Relaxed structures from a DFT study of a free-standing 0.55 nm diameter [100] nanowire of Mo3Si (Pm-3n); 8 atoms per repeat

They can include metastable forms, forms that only their symmetry keeps from distorting, and reference structures, such as a clean host or a free molecule. Many lattices were held, and may come from another functional.

A wire (6 Mo and 2 Si atoms), relaxed in PBEsol:
8
Lattice="4.8891 0 0 0 15.7 0 0 -7.85 13.5966" pbc="T F F"
Mo 0 4.822 4.95
Si 0 2.491 5.912
Mo 2.445 3.485 5.913
Mo 2.445 5.774 5.901
Mo 0 4.811 7.238
Mo 1.222 2.602 8.121
Mo 3.667 2.602 8.121
Si 2.445 4.812 8.232

A wire (6 Mo and 2 Si atoms), relaxed in r2SCAN:
8
Lattice="4.8891 0 0 0 15.7 0 0 -7.85 13.5966" pbc="T F F"
Mo 0 4.83 4.936
Si 0 2.494 5.909
Mo 2.445 3.484 5.912
Mo 2.445 5.787 5.892
Mo 0 4.811 7.24
Mo 1.223 2.59 8.134
Mo 3.667 2.59 8.134
Si 2.445 4.815 8.23

A wire (6 Mo and 2 Si atoms, net moment 2.2 μB), relaxed in r2SCAN:
8
Lattice="4.8891 0 0 0 15.7 0 0 -7.85 13.5966" pbc="T F F"
Mo 0 4.857 4.936
Si 0 2.528 5.905
Mo 2.445 3.479 5.925
Mo 2.445 5.786 5.865
Mo 0 4.799 7.244
Mo 1.222 2.565 8.159
Mo 3.667 2.565 8.159
Si 2.445 4.819 8.195
